Relaxed point defects in Ta3C2 (Fddd)

Each is one defect in a periodic cell, named by the atoms that it adds and removes. Nearby atoms may have rearranged, and its site needn't be the most stable one. Unless it was free, the lattice is the bulk crystal's, which may come from another functional.

Cu in place of one Ta atom (C32CuTa47), relaxed in r2SCAN:
80
Lattice="-8.872 6.189 0 17.7439 0 0 13.3079 0 -9.3557" pbc="T T T"
C 14.41 0.786 -8.571
Ta 7.793 3.877 -8.555
Ta 12.265 0.79 -8.526
Ta 16.542 0.807 -8.517
Ta 21.113 0.761 -8.546
C 23.287 0.769 -8.539
Ta 25.462 0.777 -8.545
Ta 16.69 3.845 -8.53
C 9.97 3.876 -8.548
Ta 12.142 3.853 -8.541
C 18.863 3.876 -8.541
Ta 21.034 3.887 -8.537
C 7.755 2.328 -7.052
Ta 9.943 2.348 -7.016
C 12.22 2.339 -6.992
C 16.614 2.339 -7.042
Ta 18.891 2.348 -7.018
C 21.079 2.328 -6.981
Ta 23.289 2.312 -7.017
Cu 14.417 2.504 -7.017
C 3.333 5.428 -7.04
C 7.757 5.428 -6.994
Ta 9.985 5.417 -7.024
C 12.207 5.401 -7.043
C 16.627 5.401 -6.991
Ta 18.849 5.417 -7.01
Ta 5.545 5.493 -7.017
Ta 14.417 5.457 -7.017
Ta 7.721 0.761 -5.488
Ta 12.292 0.807 -5.517
C 14.424 0.786 -5.462
Ta 16.569 0.79 -5.508
Ta 21.115 0.777 -5.489
C 23.291 0.769 -5.494
Ta 12.144 3.845 -5.503
Ta 3.297 3.877 -5.479
Ta 7.8 3.887 -5.497
C 9.971 3.876 -5.493
Ta 16.692 3.853 -5.492
C 18.864 3.876 -5.485
C 3.328 2.312 -3.863
Ta 5.501 2.296 -3.859
Ta 10.034 2.313 -3.872
C 12.203 2.317 -3.871
Ta 14.38 2.285 -3.869
Ta 18.899 2.319 -3.867
C -1.106 5.408 -3.863
Ta 1.06 5.395 -3.86
C 7.767 5.412 -3.865
Ta 9.928 5.395 -3.869
Ta 14.469 5.403 -3.868
Ta 5.602 5.393 -3.837
C 5.544 0.763 -2.364
C 14.42 0.766 -2.356
C 1.108 3.856 -2.365
C 9.979 3.851 -2.375
Ta 3.328 0.773 -2.336
Ta 7.763 0.753 -2.339
C 9.982 0.763 -2.314
Ta 12.198 0.773 -2.342
Ta 16.635 0.757 -2.339
C 18.849 0.766 -2.322
Ta -1.109 3.867 -2.339
Ta 3.325 3.852 -2.344
C 5.547 3.851 -2.303
Ta 7.763 3.87 -2.339
Ta 12.201 3.852 -2.334
C 14.418 3.856 -2.313
Ta 1.146 2.285 -0.809
C 3.323 2.317 -0.806
Ta 5.492 2.313 -0.805
Ta 10.025 2.296 -0.818
C 12.198 2.312 -0.815
Ta 14.371 2.319 -0.811
Ta -3.278 5.395 -0.817
C -1.112 5.408 -0.815
Ta 1.057 5.403 -0.81
Ta 5.598 5.395 -0.809
C 7.759 5.412 -0.813
Ta 9.924 5.393 -0.841

Cu in place of one C atom (C31CuTa48), relaxed in r2SCAN:
80
Lattice="-8.872 6.189 0 17.7439 0 0 13.3079 0 -9.3557" pbc="T T T"
Ta 12.24 0.763 -8.556
C 14.417 0.776 -8.557
Ta 25.461 0.778 -8.55
Ta 16.593 0.788 -8.535
Ta 21.12 0.764 -8.53
C 23.29 0.77 -8.531
C 18.869 3.831 -8.506
Ta 7.778 3.879 -8.531
C 9.965 3.906 -8.519
Ta 12.156 3.887 -8.538
Ta 16.683 3.851 -8.53
Ta 21.051 3.855 -8.523
Ta 14.411 2.321 -7.054
C 7.754 2.316 -7.048
Ta 9.969 2.337 -7.015
C 12.185 2.316 -7.009
C 16.637 2.315 -7.037
Ta 18.86 2.32 -6.991
C 21.079 2.315 -6.974
Ta 23.292 2.31 -7.012
C 3.328 5.418 -7.045
Ta 5.543 5.422 -7.049
C 7.769 5.425 -6.994
Ta 9.981 5.42 -7.011
C 12.203 5.422 -7.038
Ta 14.422 5.417 -7.014
C 16.635 5.414 -6.988
Ta 18.857 5.396 -6.992
Ta 7.721 0.765 -5.497
Ta 12.25 0.788 -5.505
C 14.411 0.777 -5.524
Ta 16.571 0.763 -5.495
Ta 21.125 0.78 -5.487
C 23.295 0.77 -5.489
Ta 3.29 3.86 -5.481
Ta 7.819 3.873 -5.506
C 9.978 3.872 -5.497
Ta 12.139 3.862 -5.513
Ta 16.672 3.875 -5.486
C 18.855 3.863 -5.468
Ta 14.33 2.493 -4.039
Ta 5.626 5.246 -4.035
C 3.343 2.319 -3.858
Ta 5.507 2.289 -3.858
Ta 9.993 2.34 -3.881
C 12.16 2.325 -3.889
Ta 18.925 2.339 -3.857
C -1.12 5.418 -3.86
Ta 1.042 5.399 -3.859
C 7.797 5.412 -3.886
Ta 9.962 5.394 -3.879
Ta 14.459 5.448 -3.858
C 5.548 0.775 -2.35
Ta 12.054 0.783 -2.357
Cu 14.417 0.774 -2.402
Ta 16.779 0.766 -2.354
C 1.11 3.87 -2.362
C 9.98 3.866 -2.372
Ta 7.76 0.75 -2.336
Ta 3.334 0.798 -2.332
C 9.939 0.79 -2.305
C 18.896 0.758 -2.309
C 5.56 3.85 -2.303
Ta 12.199 3.829 -2.341
Ta -1.124 3.869 -2.321
Ta 3.345 3.869 -2.321
Ta 7.759 3.908 -2.341
C 14.402 3.887 -2.307
Ta 1.171 2.326 -0.802
C 3.341 2.322 -0.804
Ta 5.514 2.297 -0.797
Ta 10.001 2.327 -0.791
C 12.17 2.321 -0.806
Ta -3.291 5.439 -0.803
C -1.119 5.42 -0.805
Ta 1.051 5.413 -0.797
C 7.788 5.41 -0.805
Ta 9.958 5.407 -0.797
Ta 14.341 2.439 -0.716
Ta 5.616 5.297 -0.71
